Relaxed structures from a DFT study of a free-standing 0.95 nm diameter [110] nanowire of CuAl2 (I4/mcm); 42 atoms per repeat

They can include metastable forms, forms that only their symmetry keeps from distorting, and reference structures, such as a clean host or a free molecule. Many lattices were held, and may come from another functional.

A wire (28 Al and 14 Cu atoms), relaxed in PBEsol:
42
Lattice="8.4783 0 0 0 20.3 0 0 -10.15 17.5803" pbc="T F F"
Al 5.046 3.657 5.526
Al 7.672 3.657 5.526
Al 0.783 5.835 5.465
Al 3.457 5.835 5.466
Al 5.022 8.115 5.478
Al 7.695 8.115 5.479
Al 2.12 8.142 6.561
Al 6.359 1.353 6.813
Al 2.119 3.554 6.791
Al 6.359 5.928 6.797
Cu 0.211 9.388 7.425
Cu 4.028 9.388 7.425
Cu 0.024 2.243 7.463
Cu 4.215 2.243 7.463
Cu 0.026 4.663 7.641
Cu 4.213 4.664 7.641
Cu 0.006 7.028 7.663
Cu 4.233 7.028 7.663
Al 6.359 8.611 7.952
Al 2.12 1.247 8.285
Al 6.359 3.559 8.426
Al 2.12 5.924 8.428
Al 5.026 1.154 9.586
Al 7.691 1.153 9.586
Al 0.791 3.475 9.66
Al 3.448 3.475 9.66
Al 5.015 5.755 9.69
Al 7.702 5.755 9.69
Al 0.769 8.291 9.682
Al 3.47 8.291 9.682
Al 6.359 8.095 10.563
Al 2.12 1.102 10.861
Al 6.359 3.299 11.174
Al 2.12 5.986 11.218
Cu 0.068 2.208 11.637
Cu 4.171 2.209 11.637
Cu 4.353 7.092 11.621
Cu 8.364 7.092 11.621
Cu 0.027 4.65 11.835
Cu 4.213 4.65 11.835
Al 2.12 3.422 12.303
Al 6.359 5.819 12.269

A wire (28 Al and 14 Cu atoms), relaxed in r2SCAN:
42
Lattice="8.4783 0 0 0 20.3 0 0 -10.15 17.5803" pbc="T F F"
Al 5.057 3.655 5.535
Al 7.66 3.654 5.535
Al 0.793 5.821 5.494
Al 3.446 5.821 5.494
Al 5.036 8.086 5.496
Al 7.681 8.086 5.496
Al 2.12 8.133 6.561
Al 6.359 1.35 6.821
Al 2.12 3.561 6.847
Al 6.359 5.922 6.797
Cu 0.22 9.382 7.425
Cu 4.02 9.382 7.424
Cu 0.018 2.239 7.457
Cu 4.221 2.239 7.457
Cu 0.016 4.67 7.646
Cu 4.223 4.67 7.646
Cu 0 7.031 7.681
Cu 4.239 7.031 7.681
Al 6.359 8.603 7.941
Al 2.12 1.268 8.273
Al 6.359 3.559 8.405
Al 2.12 5.918 8.404
Al 5.034 1.164 9.579
Al 7.683 1.164 9.579
Al 0.792 3.472 9.655
Al 3.447 3.472 9.655
Al 5.01 5.759 9.706
Al 7.707 5.759 9.706
Al 0.781 8.285 9.69
Al 3.458 8.285 9.69
Al 6.359 8.087 10.547
Al 2.12 1.113 10.826
Al 6.359 3.317 11.164
Al 2.12 5.995 11.215
Cu 0.062 2.201 11.63
Cu 4.177 2.201 11.63
Cu 4.341 7.117 11.629
Cu 8.376 7.117 11.629
Cu 0.028 4.653 11.837
Cu 4.211 4.653 11.837
Al 6.359 5.837 12.205
Al 2.12 3.422 12.259
